Relaxed structures from a DFT study of an O vacancy holding one H in amorphous In-Sn-Zn oxide (In:Sn:Zn = 3:1:2)

They can include metastable forms and reference structures, such as a clean host or a free molecule. Learned potentials proposed many of the starting structures, and made any amorphous part.

A periodic cell (HIn30O84Sn10Zn20, charge +1), relaxed in r2SCAN:
145
Lattice="12.3148 0 0 0 12.3148 0 0 0 12.3148" pbc="T T T"
O 3.775 8.049 0.125
In 3.064 10.214 0.143
O 11.003 11.467 0.132
In 3.482 3.835 0.199
In 7.766 2.603 0.259
Zn 11.421 2.69 0.445
Zn 1.892 1.355 0.522
O 1.556 11.692 0.514
O 1.995 5.215 0.598
O 8.056 6.716 0.683
O 10.193 8.435 0.67
In 9.831 5.414 0.831
Zn 6.557 10.842 0.829
O 6.049 1.649 0.955
O 11.805 4.577 0.973
Zn 2.341 7.053 1.127
O 6.542 8.859 1.088
O 8.849 0.95 1.288
Sn 6.692 5.373 1.256
O 4.88 4.586 1.479
Sn 11.833 7.972 1.627
Zn 8.563 8.306 1.793
O 11.602 1.475 1.923
O 2.135 2.689 2.005
O 8.092 4.162 2.018
In 12.312 11.812 2.048
In 4.908 8.059 2.146
O 3.112 9.722 2.193
In 0.983 4.513 2.436
O 10.506 6.649 2.511
H 3.569 6.898 2.462
O 12.063 9.762 2.577
O 6.255 11.403 2.702
O 1.089 7.432 2.775
In 6.16 1.23 2.97
Sn 9.895 1.281 2.996
O 6.132 6.321 3.023
O 8.764 9.732 2.966
In 4.273 10.987 3.34
In 4.558 4.82 3.528
O 1.474 12.064 3.552
O 2.572 5.06 3.717
In 2.387 1.67 3.794
O 10.128 3.075 3.786
O 4.278 0.683 3.868
O 5.911 3.164 3.925
In 1.609 9.359 3.869
O 10.894 12.101 3.864
O 8.047 1.344 4.017
O 5.198 9.043 4.003
In 8.137 3.779 4.103
In 10.423 10.081 4.211
O 0.008 4.855 4.335
In 7.165 10.02 4.3
In 10.761 6.241 4.573
Zn 6.32 6.759 5.12
O 3.118 10.598 5.053
O 0.746 1.937 5.187
O 9.014 5.339 5.234
O 3.437 2.91 5.305
Zn 11.429 3.166 5.347
In 1.728 6.138 5.252
O 2.605 8.036 5.289
O 7.543 8.12 5.263
O 10.434 8.185 5.259
O 0.117 10.039 5.267
In 0.494 12.126 5.549
O 5.165 5.241 5.555
O 8.826 10.52 5.641
O 5.717 10.836 5.849
Zn 8.235 1.565 5.955
Sn 5.348 3.166 6.031
Sn 4.221 9.201 6.011
Zn 4.096 12.266 5.958
O 7.345 3.363 6.127
O 0.006 6.676 6.379
O 9.867 2.598 6.554
Sn 8.941 8.689 6.591
In 1.92 3.048 6.679
Zn 12.162 8.62 6.652
O 5.154 7.617 6.798
O 2.244 0.147 6.868
O 5.191 1.286 6.855
O 0.04 3.708 7.146
In 8.838 4.553 7.188
O 2.337 5.267 7.212
O 11.345 12.036 7.165
Zn 6.952 11.328 7.261
Zn 4.319 5.798 7.383
O 8.075 0.64 7.621
O 8.504 6.977 7.806
O 4.861 3.784 7.935
O 10.524 9.081 7.899
O 7.619 9.541 7.916
O 3.881 10.023 7.887
In 10.092 1.13 8.062
Sn 0.129 5.471 8.08
O 0.903 9.759 8.091
O 10.435 5.215 8.42
In 6.596 7.796 8.384
Sn 2.287 11.213 8.485
In 4.236 1.775 8.718
O 2.373 2.728 8.722
Sn 11.476 10.721 8.712
O 8.032 3.961 9.054
O 5.561 6.155 9.059
O 12.132 7.156 9.137
O 6.594 11.494 9.295
Zn 7.202 1.045 9.37
In 10.036 7.188 9.402
O 0.655 12.21 9.422
O 10.882 2.309 9.529
Zn 2.627 4.846 9.492
O 3.678 12.265 9.484
O 2.582 6.893 9.643
In 0.62 2.264 9.723
Zn 8.207 10.388 9.67
O 9.861 11.622 9.682
In 6.065 4.21 9.817
O 0.704 4.543 9.935
In 4.881 10.524 9.899
O 5.733 2.066 10.146
In 1.192 8.382 10.103
In 9.815 3.996 10.165
O 5.842 8.602 10.29
O 8.884 8.628 10.443
O 2.674 9.931 10.403
O 11.951 9.823 10.493
In 4.338 7.054 10.653
O 4.128 4.826 10.765
O 8.366 1.414 10.888
O 10.43 5.851 11.112
Zn 0.297 11.828 11.306
Zn 10.367 9.565 11.542
Zn 0.276 5.569 11.644
O 0.356 1.689 11.671
O 3.331 1.967 11.742
Zn 7.372 8.428 11.672
Zn 4.969 0.966 11.773
O 6.903 4.409 11.794
Sn 9.329 12.302 11.826
O 8.056 10.784 11.87
O 4.887 11.269 12.026
O 9.687 3.437 12.195
O 0.663 7.56 12.264

A periodic cell (HIn30O84Sn10Zn20, charge +1), relaxed in HSE06:
145
Lattice="12.3148 0 0 0 12.3148 0 0 0 12.3148" pbc="T T T"
O 3.78 8.066 0.106
In 3.06 10.241 0.145
O 10.981 11.466 0.111
In 3.503 3.881 0.173
In 7.775 2.597 0.268
Zn 1.875 1.391 0.547
Zn 11.418 2.696 0.458
O 1.545 11.711 0.528
O 2.006 5.216 0.61
O 8.073 6.665 0.727
O 10.204 8.422 0.672
In 9.854 5.427 0.815
Zn 6.537 10.846 0.847
O 6.079 1.621 0.967
O 11.818 4.582 0.97
Zn 2.344 7.071 1.099
O 6.543 8.846 1.073
O 8.85 0.942 1.281
Sn 6.707 5.339 1.278
O 4.886 4.584 1.484
Sn 11.845 7.978 1.625
Zn 8.565 8.286 1.782
O 11.572 1.442 1.903
O 8.072 4.11 2.041
O 2.086 2.688 2.062
In 4.913 8.061 2.132
In 12.31 11.806 2.067
O 3.13 9.75 2.184
In 0.998 4.529 2.442
O 10.55 6.639 2.505
H 3.596 6.904 2.462
O 12.057 9.762 2.57
O 1.114 7.474 2.748
O 6.259 11.401 2.726
In 6.144 1.23 2.981
Sn 9.879 1.257 2.986
O 6.129 6.306 3.016
O 8.755 9.688 2.985
In 4.298 10.969 3.357
In 4.557 4.817 3.527
O 1.443 12.075 3.579
O 2.583 5.094 3.727
In 2.374 1.659 3.821
O 10.13 3.028 3.796
O 10.856 12.072 3.83
O 4.263 0.667 3.863
O 5.886 3.153 3.936
In 1.617 9.351 3.864
O 8.036 1.346 4.008
O 5.213 9.021 4
In 8.151 3.75 4.111
In 10.418 10.062 4.203
O 0.018 4.877 4.322
In 7.17 9.99 4.314
In 10.765 6.238 4.567
O 3.12 10.572 5.031
Zn 6.297 6.781 5.085
O 0.754 1.919 5.23
O 9.057 5.289 5.243
O 3.426 2.906 5.32
Zn 11.435 3.148 5.341
In 1.739 6.139 5.274
O 2.604 8.035 5.296
O 7.55 8.11 5.291
O 10.433 8.171 5.261
O 0.119 10.032 5.251
O 5.169 5.234 5.546
O 8.831 10.501 5.63
In 0.512 12.104 5.574
O 5.701 10.82 5.848
Zn 8.232 1.552 5.957
Sn 5.342 3.169 6.024
Sn 4.207 9.2 6.02
Zn 4.093 12.259 5.962
O 7.341 3.353 6.114
O 0.028 6.682 6.39
O 9.866 2.575 6.568
Sn 8.952 8.691 6.597
In 1.915 3.079 6.682
Zn 12.159 8.629 6.65
O 5.18 1.299 6.848
O 5.154 7.629 6.79
O 2.25 0.088 6.866
O 0.044 3.755 7.115
In 8.86 4.495 7.183
O 2.356 5.273 7.23
O 11.358 12.035 7.179
Zn 6.936 11.322 7.266
Zn 4.35 5.793 7.366
O 8.079 0.631 7.628
O 8.516 7.013 7.825
O 4.873 3.785 7.928
O 10.532 9.105 7.887
O 7.621 9.544 7.904
O 3.87 10.018 7.889
In 10.092 1.11 8.068
Sn 0.097 5.484 8.08
O 0.906 9.764 8.103
O 10.419 5.214 8.417
In 6.599 7.803 8.363
Sn 2.288 11.207 8.501
In 4.233 1.783 8.702
O 2.355 2.69 8.698
Sn 11.486 10.723 8.719
O 8.032 3.976 9.057
O 5.574 6.171 9.062
O 12.113 7.156 9.145
O 6.592 11.486 9.298
Zn 7.196 1.035 9.383
In 10.023 7.184 9.408
O 0.658 12.205 9.425
O 10.887 2.331 9.495
Zn 2.621 4.9 9.459
O 3.685 12.27 9.463
Zn 8.23 10.393 9.635
In 0.616 2.278 9.72
O 2.577 6.934 9.651
O 9.871 11.624 9.675
In 6.066 4.22 9.816
O 0.712 4.556 9.909
In 4.875 10.539 9.899
O 5.718 2.077 10.129
In 1.18 8.399 10.091
In 9.806 3.993 10.165
O 5.832 8.621 10.259
O 8.898 8.642 10.443
O 2.669 9.949 10.412
O 11.954 9.823 10.487
In 4.337 7.085 10.633
O 4.123 4.857 10.741
O 8.37 1.402 10.901
O 10.417 5.841 11.095
Zn 0.289 11.857 11.316
Zn 0.28 5.574 11.639
Zn 7.356 8.512 11.64
Zn 10.38 9.564 11.552
O 0.358 1.712 11.659
Zn 4.966 0.989 11.787
O 3.339 2 11.802
O 6.878 4.384 11.81
Sn 9.306 12.285 11.838
O 8.035 10.781 11.877
O 4.876 11.277 12.021
O 9.68 3.453 12.195
O 0.647 7.556 12.257

A periodic cell (HIn30O84Sn10Zn20, charge +1), relaxed in r2SCAN:
145
Lattice="12.3148 0 0 0 12.3148 0 0 0 12.3148" pbc="T T T"
O 11.048 11.492 0.107
In 3.478 3.792 0.21
In 3.035 10.25 0.175
In 7.738 2.589 0.313
O 3.694 8.042 0.32
Zn 11.449 2.708 0.488
O 1.986 5.193 0.527
O 1.536 11.704 0.544
Zn 1.856 1.368 0.558
O 10.12 8.567 0.737
O 6.35 9.017 0.796
Zn 6.571 11.164 0.794
O 6.196 1.263 0.894
In 9.717 5.295 0.895
Sn 6.427 5.548 0.905
Zn 2.168 7.05 0.947
O 11.763 4.643 1.01
O 8.14 6.784 0.966
O 8.919 0.947 1.275
O 5.02 4.126 1.5
Sn 11.799 8 1.602
O 7.914 4.279 1.938
O 11.651 1.489 1.967
O 2.121 2.726 2.031
In 12.275 11.802 2.047
In 4.856 8.096 2.122
O 3.102 9.719 2.243
In 1.026 4.575 2.404
Zn 8.874 7.913 2.403
O 10.492 6.71 2.596
O 1.121 7.486 2.642
O 12.012 9.764 2.594
O 6.269 11.364 2.759
O 5.774 6.39 2.939
In 6.157 1.212 2.975
Sn 9.905 1.309 2.994
O 8.728 9.65 3.006
In 4.278 10.985 3.365
In 4.541 4.663 3.462
O 2.672 5.423 3.477
O 1.444 12.019 3.558
O 10.117 3.142 3.708
O 4.25 0.688 3.836
In 2.344 1.635 3.778
In 1.581 9.395 3.862
O 10.862 12.106 3.878
O 8.061 1.36 3.99
O 5.918 3.096 3.95
In 8.115 3.847 4.02
O 5.164 8.998 3.99
O 0.134 4.845 4.324
In 7.134 9.993 4.336
In 10.387 10.101 4.265
In 10.879 6.218 4.657
Zn 6.118 6.833 5.053
O 3.12 10.618 5.074
O 0.711 1.917 5.165
O 3.374 3.022 5.199
O 9.106 5.321 5.208
O 7.536 8.034 5.191
Zn 11.408 3.152 5.31
In 1.835 6.107 5.256
O 2.57 8.066 5.283
O 10.406 8.173 5.261
O 0.088 10.036 5.269
O 5.086 5.23 5.516
In 0.451 12.124 5.553
O 8.775 10.472 5.688
Zn 8.205 1.613 5.934
O 5.709 10.786 5.876
Sn 5.333 3.185 6.002
Zn 4.07 12.246 5.962
O 7.344 3.421 6.075
Sn 4.173 9.2 6.051
O 0.038 6.672 6.343
O 9.873 2.576 6.508
Sn 8.893 8.605 6.595
Zn 12.153 8.613 6.649
In 1.904 3.008 6.659
O 2.204 0.179 6.848
O 5.123 1.308 6.793
O 5.129 7.618 6.809
O 0.03 3.718 7.084
In 8.853 4.562 7.157
O 2.329 5.293 7.234
O 11.301 12.014 7.154
Zn 7.008 11.272 7.266
Zn 4.338 5.766 7.43
O 8.047 0.642 7.588
O 8.475 6.939 7.832
O 4.856 3.761 7.905
O 10.519 9.036 7.891
O 7.614 9.48 7.943
O 3.81 10.032 7.884
In 10.062 1.132 8.047
Sn 0.137 5.449 8.055
O 0.894 9.773 8.061
O 10.445 5.214 8.424
In 6.542 7.787 8.471
Sn 2.248 11.255 8.474
In 4.213 1.784 8.692
O 2.337 2.698 8.684
Sn 11.446 10.701 8.698
O 8.051 3.856 8.966
O 5.579 6.089 9.066
O 12.189 7.133 9.136
O 6.595 11.447 9.305
Zn 7.203 0.993 9.374
In 10.061 7.174 9.392
O 0.63 12.245 9.394
O 10.863 2.314 9.508
O 3.673 12.268 9.452
Zn 2.609 4.913 9.6
In 0.599 2.275 9.719
O 9.854 11.608 9.685
In 6.103 4.139 9.762
Zn 8.155 10.314 9.756
O 0.691 4.54 9.92
O 2.717 6.89 9.887
In 4.835 10.493 9.874
In 1.275 8.376 10.049
O 5.716 2.012 10.114
In 9.736 3.954 10.187
O 5.707 8.615 10.289
O 2.644 9.974 10.437
O 9.045 8.671 10.482
O 12.056 9.852 10.46
O 4.16 4.657 10.738
O 8.361 1.421 10.883
In 4.54 6.887 10.899
O 10.333 5.823 11.134
Zn 0.349 11.854 11.281
Zn 0.111 5.572 11.586
Zn 10.568 9.604 11.567
Zn 4.929 0.947 11.707
O 0.349 1.711 11.675
O 7.068 4.343 11.659
Sn 9.367 0.005 11.787
O 3.298 1.915 11.77
O 8.094 10.796 11.924
O 4.842 11.261 12.011
O 9.708 3.369 12.227
O 0.505 7.544 12.187
Zn 8.161 8.502 12.209
H 5.889 8.95 12.248

A periodic cell (HIn30O84Sn10Zn20, charge +1), relaxed in HSE06:
145
Lattice="12.3148 0 0 0 12.3148 0 0 0 12.3148" pbc="T T T"
O 11.032 11.509 0.096
In 3.499 3.813 0.202
In 3.038 10.281 0.187
In 7.744 2.595 0.313
O 3.702 8.068 0.344
Zn 11.451 2.71 0.491
Zn 1.845 1.39 0.575
O 2.005 5.184 0.557
O 1.526 11.718 0.56
O 10.136 8.561 0.75
O 6.375 9.007 0.771
Zn 6.58 11.149 0.795
O 6.202 1.288 0.903
In 9.719 5.278 0.889
Sn 6.413 5.559 0.854
Zn 2.168 7.055 0.921
O 11.764 4.648 1.009
O 8.159 6.753 0.968
O 8.916 0.956 1.256
O 5.02 4.154 1.499
Sn 11.811 8 1.615
O 11.622 1.464 1.949
O 7.921 4.271 1.933
O 2.079 2.716 2.075
In 4.883 8.113 2.101
In 12.274 11.801 2.068
O 3.111 9.766 2.242
In 1.035 4.578 2.409
Zn 8.9 7.896 2.401
O 10.52 6.713 2.605
O 1.145 7.515 2.634
O 12.02 9.764 2.589
O 6.279 11.367 2.764
O 5.763 6.411 2.928
In 6.141 1.214 2.972
Sn 9.886 1.288 2.976
O 8.726 9.621 3.03
In 4.308 10.975 3.38
In 4.557 4.687 3.452
O 2.67 5.383 3.521
O 1.416 12.037 3.587
O 10.111 3.099 3.713
O 4.242 0.676 3.826
In 2.339 1.632 3.805
O 10.821 12.083 3.839
O 5.9 3.094 3.944
In 1.592 9.4 3.855
O 8.047 1.363 3.971
In 8.121 3.826 4.006
O 5.181 8.994 3.968
O 0.125 4.877 4.306
In 7.139 9.971 4.348
In 10.382 10.093 4.269
In 10.873 6.224 4.667
Zn 6.097 6.858 5.027
O 3.129 10.597 5.055
O 0.722 1.904 5.206
O 3.373 2.996 5.225
O 9.13 5.28 5.208
O 7.534 8.035 5.226
Zn 11.409 3.131 5.301
In 1.824 6.123 5.258
O 2.571 8.069 5.279
O 10.396 8.17 5.273
O 0.089 10.035 5.255
O 5.098 5.22 5.506
In 0.476 12.108 5.582
O 8.775 10.461 5.687
Zn 8.204 1.601 5.928
O 5.697 10.766 5.876
Sn 5.331 3.182 5.989
Zn 4.066 12.24 5.968
O 7.342 3.408 6.051
Sn 4.157 9.203 6.065
O 0.041 6.684 6.347
O 9.872 2.554 6.519
Sn 8.895 8.613 6.61
Zn 12.144 8.628 6.648
In 1.899 3.063 6.656
O 2.213 0.102 6.849
O 5.123 1.313 6.785
O 5.122 7.626 6.797
O 0.028 3.767 7.046
In 8.874 4.508 7.143
O 2.324 5.315 7.24
O 11.317 12.004 7.171
Zn 6.999 11.262 7.276
Zn 4.354 5.753 7.41
O 8.054 0.632 7.588
O 8.482 6.971 7.849
O 4.858 3.756 7.887
O 10.524 9.052 7.893
O 3.797 10.014 7.895
In 10.063 1.106 8.045
Sn 0.12 5.463 8.047
O 7.612 9.479 7.95
O 0.896 9.766 8.087
O 10.438 5.221 8.41
In 6.536 7.785 8.454
Sn 2.248 11.242 8.495
O 2.305 2.619 8.637
In 4.202 1.781 8.668
Sn 11.455 10.698 8.717
O 8.047 3.882 8.959
O 5.576 6.096 9.066
O 12.189 7.124 9.153
O 6.587 11.439 9.309
Zn 7.194 0.983 9.377
In 10.058 7.173 9.385
O 0.632 12.226 9.403
O 3.682 12.261 9.433
O 10.868 2.33 9.467
Zn 2.587 5.008 9.647
In 0.595 2.278 9.708
In 6.092 4.14 9.748
O 9.865 11.61 9.685
Zn 8.156 10.308 9.764
O 0.697 4.548 9.894
In 4.831 10.495 9.879
O 2.729 6.945 9.966
In 1.267 8.398 10.049
O 5.699 2.017 10.085
In 9.727 3.949 10.172
O 5.706 8.621 10.267
O 9.06 8.663 10.487
O 12.048 9.842 10.469
O 2.639 9.991 10.459
O 4.151 4.663 10.725
O 8.363 1.423 10.88
In 4.58 6.901 10.926
O 10.317 5.808 11.117
Zn 0.344 11.872 11.295
O 7.049 4.316 11.65
Zn 0.072 5.587 11.573
Zn 10.555 9.626 11.586
Zn 4.938 0.961 11.712
O 0.357 1.732 11.658
Sn 9.358 0.014 11.781
O 3.313 1.93 11.825
O 8.105 10.809 11.915
O 4.845 11.265 12.01
O 9.709 3.373 12.207
O 0.487 7.532 12.202
Zn 8.182 8.445 12.198
H 5.915 8.95 12.227

A periodic cell (HIn30O84Sn10Zn20, charge +1), relaxed in r2SCAN:
145
Lattice="12.3148 0 0 0 12.3148 0 0 0 12.3148" pbc="T T T"
O 10.983 11.484 0.131
In 3.075 10.305 0.211
In 7.756 2.652 0.291
O 2.192 5.149 0.384
O 3.681 8.162 0.404
Zn 11.447 2.738 0.472
In 3.476 3.478 0.464
Zn 1.745 1.254 0.571
O 1.457 11.612 0.554
O 8.082 6.782 0.662
O 10.172 8.504 0.71
Zn 6.614 10.927 0.824
O 6.146 1.46 0.888
O 11.832 4.675 0.907
In 9.718 5.391 0.901
Sn 6.436 5.566 0.859
Zn 2.213 7.016 0.936
O 6.609 8.965 1.078
O 8.898 1 1.261
O 5.058 4.159 1.49
Sn 11.805 7.982 1.621
Zn 8.543 8.334 1.826
O 11.65 1.489 1.938
O 7.932 4.349 1.905
O 2.068 2.714 2.02
In 4.946 8.232 2.123
In 12.233 11.779 2.08
In 1.017 4.633 2.348
O 3.141 9.812 2.291
O 10.551 6.635 2.527
O 1.163 7.472 2.618
O 12.035 9.74 2.629
O 5.79 6.422 2.737
O 6.28 11.397 2.757
In 6.176 1.239 2.939
Sn 9.907 1.323 2.979
O 8.768 9.733 3.024
In 4.6 4.758 3.436
O 2.683 5.405 3.409
In 4.317 11.033 3.439
O 1.443 12.037 3.561
O 10.135 3.162 3.676
O 4.267 0.744 3.823
In 2.356 1.651 3.797
O 5.942 3.138 3.923
In 1.616 9.418 3.856
O 10.851 12.109 3.86
O 8.069 1.396 3.972
In 8.126 3.871 3.988
O 5.177 8.995 4.063
O 0.145 4.864 4.286
In 7.159 9.991 4.328
In 10.41 10.09 4.271
In 10.862 6.243 4.584
O 3.133 10.625 5.112
O 0.742 1.916 5.184
O 3.387 3.064 5.185
O 9.114 5.334 5.178
In 1.828 6.124 5.191
Zn 6.161 6.814 5.211
O 7.511 8.05 5.237
Zn 11.445 3.17 5.278
O 2.588 8.072 5.265
O 10.421 8.176 5.269
O 0.116 10.035 5.281
O 5.102 5.266 5.461
In 0.505 12.114 5.579
O 8.787 10.47 5.713
Zn 8.212 1.646 5.914
O 5.716 10.809 5.877
Sn 5.344 3.224 5.966
Zn 4.088 12.237 6.028
O 7.358 3.451 6.068
Sn 4.192 9.186 6.064
O 0.046 6.681 6.335
O 9.907 2.578 6.471
Sn 8.912 8.594 6.593
Zn 12.192 8.606 6.639
In 1.927 3.068 6.653
O 5.129 1.351 6.775
O 2.228 0.1 6.881
O 5.081 7.571 6.888
O 0.04 3.739 7.064
In 8.943 4.557 7.117
O 2.311 5.33 7.153
Zn 7.077 11.26 7.215
O 11.335 11.983 7.153
O 8.084 0.65 7.549
Zn 4.208 5.757 7.615
O 8.477 6.894 7.801
O 4.875 3.803 7.877
O 10.539 8.989 7.912
O 7.606 9.442 7.922
O 3.85 9.987 7.927
In 10.1 1.123 8.005
Sn 0.236 5.456 8.043
O 0.912 9.725 8.117
O 10.512 5.241 8.405
In 6.569 7.711 8.439
Sn 2.277 11.214 8.523
O 2.304 2.536 8.608
In 4.214 1.79 8.672
Sn 11.464 10.679 8.712
O 8.128 3.839 8.915
O 5.529 6.085 9.209
O 12.274 7.079 9.227
O 6.634 11.469 9.242
Zn 7.251 1 9.333
In 10.091 7.191 9.349
O 0.635 12.178 9.431
O 3.72 12.257 9.447
O 10.895 2.31 9.467
In 6.191 4.093 9.64
O 9.863 11.621 9.645
In 0.625 2.233 9.713
Zn 8.2 10.35 9.679
In 4.906 10.527 9.875
O 0.68 4.517 9.952
O 5.745 1.993 10.063
O 2.842 6.99 10.116
In 1.269 8.414 10.144
In 9.792 3.952 10.156
O 5.938 8.679 10.297
O 8.95 8.632 10.418
Zn 2.385 5.186 10.515
O 11.948 9.802 10.502
O 2.672 9.991 10.462
O 8.392 1.482 10.85
O 4.104 4.245 10.784
O 10.274 5.857 11.084
In 4.708 7.135 11.084
H 4.63 4.905 11.275
Zn 0.273 11.754 11.296
Zn 12.221 5.692 11.483
O 6.981 4.337 11.6
Zn 10.347 9.6 11.555
Zn 5.026 0.898 11.685
O 0.313 1.695 11.662
Zn 7.495 8.392 11.704
Sn 9.347 0.051 11.784
O 8.099 10.835 11.841
O 3.299 1.68 11.889
O 4.923 11.219 12.006
O 9.716 3.445 12.218
O 0.545 7.505 12.193

A periodic cell (HIn30O84Sn10Zn20, charge +1), relaxed in HSE06:
145
Lattice="12.3148 0 0 0 12.3148 0 0 0 12.3148" pbc="T T T"
O 10.974 11.497 0.116
In 3.076 10.322 0.216
In 7.765 2.656 0.283
O 2.179 5.154 0.405
O 3.695 8.186 0.421
Zn 11.446 2.745 0.476
In 3.46 3.497 0.489
Zn 1.731 1.268 0.577
O 1.452 11.62 0.562
O 8.081 6.757 0.657
O 10.185 8.513 0.719
Zn 6.615 10.918 0.822
O 6.172 1.465 0.897
O 11.825 4.681 0.92
In 9.717 5.388 0.891
Sn 6.431 5.558 0.854
Zn 2.212 7.036 0.909
O 6.629 8.958 1.07
O 8.908 1.013 1.241
O 5.043 4.178 1.498
Sn 11.808 7.98 1.625
Zn 8.556 8.326 1.822
O 11.634 1.468 1.921
O 7.936 4.342 1.907
O 2.049 2.73 2.046
In 4.972 8.24 2.11
In 12.234 11.774 2.092
O 3.136 9.845 2.292
In 1.017 4.655 2.357
O 10.552 6.64 2.52
O 1.165 7.473 2.604
O 12.048 9.734 2.624
O 5.785 6.425 2.721
O 6.28 11.395 2.767
In 6.164 1.241 2.938
Sn 9.896 1.307 2.959
O 8.763 9.704 3.05
In 4.606 4.772 3.442
In 4.332 11.029 3.443
O 2.68 5.378 3.451
O 1.419 12.062 3.582
O 10.132 3.122 3.686
O 4.255 0.739 3.794
In 2.352 1.657 3.807
In 1.621 9.417 3.848
O 10.811 12.083 3.812
O 5.931 3.138 3.924
O 8.061 1.401 3.954
In 8.134 3.848 3.981
O 5.184 8.988 4.05
O 0.13 4.898 4.274
In 7.159 9.975 4.338
In 10.404 10.083 4.274
In 10.846 6.253 4.578
O 3.142 10.618 5.096
O 0.759 1.908 5.214
O 3.392 3.041 5.209
O 9.133 5.298 5.177
In 1.814 6.141 5.195
Zn 6.146 6.835 5.204
Zn 11.449 3.155 5.279
O 2.59 8.079 5.255
O 7.518 8.05 5.254
O 10.414 8.174 5.277
O 0.118 10.039 5.267
O 5.116 5.258 5.463
In 0.537 12.102 5.604
O 8.784 10.459 5.713
Zn 8.219 1.639 5.91
O 5.709 10.79 5.879
Sn 5.347 3.216 5.96
Zn 4.089 12.225 6.041
O 7.359 3.439 6.054
Sn 4.182 9.193 6.067
O 0.052 6.693 6.338
O 9.909 2.566 6.486
Sn 8.912 8.599 6.602
Zn 12.183 8.619 6.64
In 1.93 3.102 6.654
O 5.127 1.353 6.772
O 2.238 0.051 6.893
O 5.082 7.587 6.876
O 0.05 3.772 7.046
In 8.956 4.526 7.109
O 2.31 5.343 7.145
Zn 7.078 11.248 7.221
O 11.354 11.982 7.165
O 8.095 0.643 7.55
Zn 4.226 5.744 7.582
O 8.481 6.917 7.809
O 4.884 3.793 7.867
O 10.539 9.005 7.91
O 7.606 9.436 7.926
O 3.842 9.98 7.929
In 10.105 1.105 8.005
Sn 0.226 5.472 8.035
O 0.912 9.729 8.13
O 10.51 5.25 8.389
In 6.565 7.709 8.431
Sn 2.278 11.203 8.544
O 2.292 2.503 8.586
In 4.211 1.784 8.659
Sn 11.473 10.679 8.719
O 8.127 3.879 8.919
O 5.527 6.084 9.198
O 12.271 7.086 9.22
O 6.631 11.457 9.245
Zn 7.246 0.986 9.338
In 10.089 7.191 9.34
O 10.9 2.326 9.434
O 0.641 12.17 9.435
O 3.727 12.251 9.436
In 6.187 4.096 9.636
O 9.875 11.617 9.64
In 0.621 2.246 9.703
Zn 8.206 10.343 9.681
O 0.689 4.532 9.932
In 4.907 10.527 9.879
O 5.736 1.999 10.041
In 9.799 3.958 10.14
In 1.26 8.42 10.148
O 2.835 7.011 10.174
O 5.928 8.672 10.284
O 8.959 8.622 10.42
Zn 2.392 5.195 10.514
O 11.949 9.801 10.499
O 2.663 9.997 10.474
O 8.397 1.474 10.849
O 4.091 4.242 10.8
O 10.274 5.851 11.067
In 4.716 7.137 11.097
H 4.634 4.885 11.284
Zn 0.271 11.759 11.3
Zn 12.213 5.693 11.488
O 0.323 1.725 11.646
O 6.95 4.319 11.607
Zn 10.345 9.606 11.558
Zn 5.03 0.916 11.701
Zn 7.497 8.354 11.693
Sn 9.341 0.051 11.783
O 8.107 10.842 11.838
O 3.314 1.692 11.952
O 4.918 11.221 12.002
O 9.714 3.458 12.197
O 0.529 7.51 12.198
